Relaxed structures from a DFT study of cyclo[C(CH)CCCHCH] adsorbed on Si-terminated IrSi(011) (axes b < a < c)

They can include metastable forms and reference structures, such as a clean host or a free molecule. Learned potentials proposed many of the starting structures, and made any amorphous part.

A slab (C6H3Ir48Si48), relaxed in rev-vdW-DF2 with the first 48 atoms held:
105
Lattice="13.176 0 0 -5.5698 11.9409 0 0 0 25" pbc="T T F"
Si 6.923 2.416 6
Si -0.296 2.818 6
Si 2.237 5.401 6
Si 8.194 5.803 6
Si -2.449 8.386 6
Si 3.507 8.788 6
Si 6.04 11.371 6
Si -1.179 11.774 6
Ir 0.398 0.6 6.788
Ir 4.62 2.107 6.788
Ir 8.888 3.585 6.788
Ir -0.066 5.092 6.788
Ir 4.201 6.571 6.788
Ir 8.423 8.078 6.788
Ir -0.485 9.556 6.788
Ir 3.737 11.063 6.788
Ir 6.696 0.194 7.05
Ir 10.963 1.672 7.05
Ir 2.009 3.179 7.05
Ir 6.277 4.657 7.05
Ir -2.677 6.164 7.05
Ir 1.59 7.643 7.05
Ir 5.812 9.15 7.05
Ir -3.096 10.628 7.05
Si 2.703 0.961 7.837
Si 8.66 1.364 7.837
Si 11.193 3.947 7.837
Si 3.973 4.349 7.837
Si 6.506 6.932 7.837
Si -0.713 7.334 7.837
Si 1.82 9.917 7.837
Si 7.777 10.319 7.837
Si 12.434 0.724 8.916
Si 5.215 1.126 8.916
Si 7.747 3.709 8.916
Si 0.528 4.111 8.916
Si 3.061 6.694 8.916
Si 9.018 7.096 8.916
Si -1.625 9.68 8.916
Si 4.331 10.082 8.916
Ir 10.131 0.415 9.704
Ir 1.222 1.894 9.704
Ir 5.444 3.401 9.704
Ir 9.712 4.879 9.704
Ir 0.758 6.386 9.704
Ir 5.025 7.864 9.704
Ir -3.929 9.371 9.704
Ir 0.339 10.849 9.704
Ir 7.523 1.524 9.907
Ir -1.382 2.969 9.909
Ir 2.837 4.486 9.913
Ir 7.11 5.946 9.908
Ir -1.85 7.474 9.911
Ir 6.638 10.447 9.938
Ir -2.259 11.928 9.917
Ir 2.453 8.988 9.989
Si 3.52 2.27 10.741
Si -1.184 5.253 10.726
Si 4.841 5.612 10.743
Si 7.317 8.225 10.713
Si 0.126 8.621 10.733
Si 2.614 11.291 10.691
Si -4.545 11.6 10.73
Si 9.506 2.649 10.767
Si 5.216 11.466 11.823
Si 0.089 2.115 11.882
Si 6.14 2.465 11.906
Si 8.547 5.079 11.906
Si 1.414 5.427 11.882
Si 3.943 7.977 11.855
Si -3.286 8.435 11.882
Si -0.793 11.069 11.885
Ir -2.579 6.219 12.544
Ir 6.869 0.212 12.555
Ir 10.965 1.813 12.598
Ir 2.15 3.228 12.579
Ir 6.259 4.814 12.618
Ir 1.551 7.741 12.552
Ir -3.104 10.769 12.587
Ir 3.649 5.805 12.747
Ir 5.857 9.316 12.701
Ir 3.229 10.116 12.692
Ir 4.191 1.311 12.791
Ir 8.364 2.812 12.829
Ir -0.534 4.29 12.78
Ir 7.906 7.302 12.777
Ir -1.041 8.816 12.776
Ir 7.471 11.814 12.762
Si 1.835 1.02 13.403
Si 4.403 3.592 13.436
Si 10.319 4.006 13.424
Si -0.317 6.568 13.397
Si 8.18 9.562 13.397
Si 0.926 9.963 13.427
Si 9.139 0.538 13.564
Si 5.627 6.993 13.66
C 4.729 9.8 14.347
C 3.919 10.972 14.684
C 4.918 7.495 15.314
C 4.479 8.788 15.405
C 3.22 10.637 15.94
H 4.664 6.779 16.102
C 3.594 9.404 16.382
H 2.535 11.319 16.444
H 3.26 8.919 17.299

A slab (C6H3Ir48Si48), relaxed in rev-vdW-DF2 with the first 48 atoms held:
105
Lattice="13.176 0 0 -5.5698 11.9409 0 0 0 25" pbc="T T F"
Si 6.923 2.416 6
Si -0.296 2.818 6
Si 2.237 5.401 6
Si 8.194 5.803 6
Si -2.449 8.386 6
Si 3.507 8.788 6
Si 6.04 11.371 6
Si -1.179 11.774 6
Ir 0.398 0.6 6.788
Ir 4.62 2.107 6.788
Ir 8.888 3.585 6.788
Ir -0.066 5.092 6.788
Ir 4.201 6.571 6.788
Ir 8.423 8.078 6.788
Ir -0.485 9.556 6.788
Ir 3.737 11.063 6.788
Ir 6.696 0.194 7.05
Ir 10.963 1.672 7.05
Ir 2.009 3.179 7.05
Ir 6.277 4.657 7.05
Ir -2.677 6.164 7.05
Ir 1.59 7.643 7.05
Ir 5.812 9.15 7.05
Ir -3.096 10.628 7.05
Si 2.703 0.961 7.837
Si 8.66 1.364 7.837
Si 11.193 3.947 7.837
Si 3.973 4.349 7.837
Si 6.506 6.932 7.837
Si -0.713 7.334 7.837
Si 1.82 9.917 7.837
Si 7.777 10.319 7.837
Si 12.434 0.724 8.916
Si 5.215 1.126 8.916
Si 7.747 3.709 8.916
Si 0.528 4.111 8.916
Si 3.061 6.694 8.916
Si 9.018 7.096 8.916
Si -1.625 9.68 8.916
Si 4.331 10.082 8.916
Ir 10.131 0.415 9.704
Ir 1.222 1.894 9.704
Ir 5.444 3.401 9.704
Ir 9.712 4.879 9.704
Ir 0.758 6.386 9.704
Ir 5.025 7.864 9.704
Ir -3.929 9.371 9.704
Ir 0.339 10.849 9.704
Ir 7.517 1.497 9.911
Ir 11.79 2.962 9.903
Ir 2.834 4.497 9.902
Ir 7.109 5.949 9.901
Ir -1.852 7.468 9.916
Ir 2.424 8.935 9.905
Ir 6.639 10.45 9.906
Ir 3.322 0.026 9.968
Si 3.503 2.305 10.729
Si -1.18 5.244 10.716
Si 4.822 5.632 10.739
Si 7.314 8.227 10.722
Si 0.132 8.607 10.724
Si 2.66 11.212 10.716
Si -4.568 11.606 10.725
Si 9.486 2.647 10.752
Si 6.052 2.492 11.82
Si -0.823 11.002 11.849
Si 0.077 2.088 11.87
Si 8.55 5.001 11.897
Si 1.417 5.424 11.878
Si 3.881 8.057 11.88
Si -3.265 8.398 11.882
Si 5.222 11.403 11.859
Ir 6.761 0.238 12.517
Ir 10.942 1.79 12.547
Ir 2.148 3.206 12.534
Ir 6.251 4.802 12.57
Ir -2.579 6.165 12.552
Ir 1.572 7.772 12.561
Ir 5.933 9.188 12.551
Ir -3.137 10.735 12.553
Ir 4.148 1.218 12.77
Ir -0.53 4.274 12.759
Ir 3.641 5.813 12.78
Ir 7.967 7.247 12.762
Ir -1.027 8.792 12.778
Ir 3.296 10.273 12.772
Ir 7.456 11.79 12.78
Ir 8.29 2.741 12.865
Si 1.817 1.015 13.431
Si 10.291 3.939 13.426
Si -0.316 6.545 13.397
Si 5.63 6.974 13.415
Si 8.181 9.527 13.399
Si 0.973 9.956 13.394
Si 4.369 3.616 13.53
Si 9.28 0.509 13.679
C 7.097 1.407 14.224
C 4.673 2.212 14.72
C 8.185 0.942 15.089
C 5.968 1.741 15.123
H 3.89 2.089 15.481
C 7.76 1.024 16.412
C 6.406 1.461 16.427
H 8.35 0.788 17.297
H 5.803 1.602 17.324

A slab (C6H3Ir48Si48), relaxed in rev-vdW-DF2 with the first 48 atoms held:
105
Lattice="13.176 0 0 -5.5698 11.9409 0 0 0 25" pbc="T T F"
Si 6.923 2.416 6
Si -0.296 2.818 6
Si 2.237 5.401 6
Si 8.194 5.803 6
Si -2.449 8.386 6
Si 3.507 8.788 6
Si 6.04 11.371 6
Si -1.179 11.774 6
Ir 0.398 0.6 6.788
Ir 4.62 2.107 6.788
Ir 8.888 3.585 6.788
Ir -0.066 5.092 6.788
Ir 4.201 6.571 6.788
Ir 8.423 8.078 6.788
Ir -0.485 9.556 6.788
Ir 3.737 11.063 6.788
Ir 6.696 0.194 7.05
Ir 10.963 1.672 7.05
Ir 2.009 3.179 7.05
Ir 6.277 4.657 7.05
Ir -2.677 6.164 7.05
Ir 1.59 7.643 7.05
Ir 5.812 9.15 7.05
Ir -3.096 10.628 7.05
Si 2.703 0.961 7.837
Si 8.66 1.364 7.837
Si 11.193 3.947 7.837
Si 3.973 4.349 7.837
Si 6.506 6.932 7.837
Si -0.713 7.334 7.837
Si 1.82 9.917 7.837
Si 7.777 10.319 7.837
Si 12.434 0.724 8.916
Si 5.215 1.126 8.916
Si 7.747 3.709 8.916
Si 0.528 4.111 8.916
Si 3.061 6.694 8.916
Si 9.018 7.096 8.916
Si -1.625 9.68 8.916
Si 4.331 10.082 8.916
Ir 10.131 0.415 9.704
Ir 1.222 1.894 9.704
Ir 5.444 3.401 9.704
Ir 9.712 4.879 9.704
Ir 0.758 6.386 9.704
Ir 5.025 7.864 9.704
Ir -3.929 9.371 9.704
Ir 0.339 10.849 9.704
Ir 7.521 1.499 9.899
Ir -1.378 2.981 9.916
Ir 2.834 4.492 9.916
Ir 7.115 5.968 9.917
Ir 2.442 8.949 9.908
Ir 6.632 10.452 9.918
Ir -2.259 11.932 9.947
Ir -1.83 7.495 9.957
Si 3.502 2.288 10.727
Si 9.499 2.647 10.733
Si 4.82 5.641 10.743
Si 0.168 8.641 10.695
Si 2.628 11.228 10.743
Si -4.563 11.614 10.711
Si -1.185 5.254 10.756
Si 7.274 8.251 10.764
Si -3.335 8.412 11.832
Si 0.089 2.109 11.881
Si 6.128 2.49 11.874
Si 8.584 5.097 11.887
Si 1.426 5.471 11.889
Si 3.897 8.103 11.898
Si -0.734 11.041 11.857
Si 5.232 11.401 11.91
Ir 6.827 0.271 12.538
Ir 1.526 7.827 12.547
Ir 10.963 1.802 12.559
Ir 2.138 3.251 12.581
Ir 6.274 4.823 12.597
Ir -2.563 6.201 12.611
Ir -3.037 10.79 12.573
Ir 5.951 9.215 12.662
Ir 4.187 1.323 12.753
Ir 8.358 2.84 12.791
Ir -0.499 4.308 12.809
Ir 3.657 5.852 12.785
Ir 7.972 7.288 12.785
Ir -1.161 8.75 12.778
Ir 3.249 10.26 12.8
Ir 7.502 11.766 12.758
Si 9.061 0.597 13.423
Si 1.831 1.043 13.399
Si 4.395 3.598 13.396
Si 10.329 3.996 13.403
Si -0.295 6.596 13.443
Si 5.631 7.004 13.437
Si 8.249 9.534 13.607
Si 0.928 9.971 13.619
C -2.043 9.697 14.355
C -3.428 9.95 14.698
C 0.158 10.512 15.235
C -1.205 10.407 15.35
C -3.402 10.809 15.897
H 0.723 11.069 15.991
C -2.114 11.02 16.303
H -4.299 11.161 16.405
H -1.801 11.586 17.179

A slab (C6H3Ir48Si48), relaxed in rev-vdW-DF2 with the first 48 atoms held:
105
Lattice="13.176 0 0 -5.5698 11.9409 0 0 0 25" pbc="T T F"
Si 6.923 2.416 6
Si -0.296 2.818 6
Si 2.237 5.401 6
Si 8.194 5.803 6
Si -2.449 8.386 6
Si 3.507 8.788 6
Si 6.04 11.371 6
Si -1.179 11.774 6
Ir 0.398 0.6 6.788
Ir 4.62 2.107 6.788
Ir 8.888 3.585 6.788
Ir -0.066 5.092 6.788
Ir 4.201 6.571 6.788
Ir 8.423 8.078 6.788
Ir -0.485 9.556 6.788
Ir 3.737 11.063 6.788
Ir 6.696 0.194 7.05
Ir 10.963 1.672 7.05
Ir 2.009 3.179 7.05
Ir 6.277 4.657 7.05
Ir -2.677 6.164 7.05
Ir 1.59 7.643 7.05
Ir 5.812 9.15 7.05
Ir -3.096 10.628 7.05
Si 2.703 0.961 7.837
Si 8.66 1.364 7.837
Si 11.193 3.947 7.837
Si 3.973 4.349 7.837
Si 6.506 6.932 7.837
Si -0.713 7.334 7.837
Si 1.82 9.917 7.837
Si 7.777 10.319 7.837
Si 12.434 0.724 8.916
Si 5.215 1.126 8.916
Si 7.747 3.709 8.916
Si 0.528 4.111 8.916
Si 3.061 6.694 8.916
Si 9.018 7.096 8.916
Si -1.625 9.68 8.916
Si 4.331 10.082 8.916
Ir 10.131 0.415 9.704
Ir 1.222 1.894 9.704
Ir 5.444 3.401 9.704
Ir 9.712 4.879 9.704
Ir 0.758 6.386 9.704
Ir 5.025 7.864 9.704
Ir -3.929 9.371 9.704
Ir 0.339 10.849 9.704
Ir 7.527 1.51 9.91
Ir 2.829 4.495 9.882
Ir 7.109 5.955 9.928
Ir -1.85 7.488 9.91
Ir 6.649 10.468 9.918
Ir -2.272 11.902 9.912
Ir -1.371 3.005 9.972
Ir 2.421 8.939 9.963
Si 3.553 2.26 10.627
Si -1.177 5.294 10.713
Si 7.314 8.247 10.735
Si 2.633 11.238 10.719
Si 9.503 2.638 10.77
Si 4.832 5.614 10.757
Si 0.157 8.587 10.772
Si -4.55 11.579 10.796
Si 1.383 5.533 11.79
Si 0.056 2.042 11.85
Si 6.078 2.483 11.911
Si 8.551 5.08 11.9
Si 3.894 8.087 11.883
Si -3.249 8.452 11.892
Si -0.808 11.024 11.888
Si 5.263 11.44 11.898
Ir 2.122 3.272 12.325
Ir 6.8 0.245 12.527
Ir -2.533 6.176 12.549
Ir 5.955 9.219 12.589
Ir 4.117 1.288 12.656
Ir 10.951 1.812 12.663
Ir 6.239 4.769 12.656
Ir 1.632 7.714 12.747
Ir -3.102 10.772 12.652
Ir 8.338 2.846 12.817
Ir -0.471 4.221 12.831
Ir 3.662 5.827 12.773
Ir 7.981 7.28 12.776
Ir -1.006 8.775 12.794
Ir 3.275 10.271 12.762
Ir 7.507 11.848 12.868
Si 9.06 0.592 13.402
Si 5.648 6.978 13.413
Si 8.201 9.558 13.427
Si 0.953 9.969 13.436
Si 10.334 4.006 13.45
Si 1.856 1.146 13.605
Si 4.31 3.525 13.572
Si -0.41 6.583 13.63
C 1.039 4.011 14.244
C 1.896 2.873 14.499
C 1.062 6.545 14.734
C 1.64 5.208 14.889
C 3.118 3.412 15.241
C 2.801 4.811 15.539
H 1.281 7.271 15.521
H 3.583 2.792 16.017
H 3.453 5.466 16.119
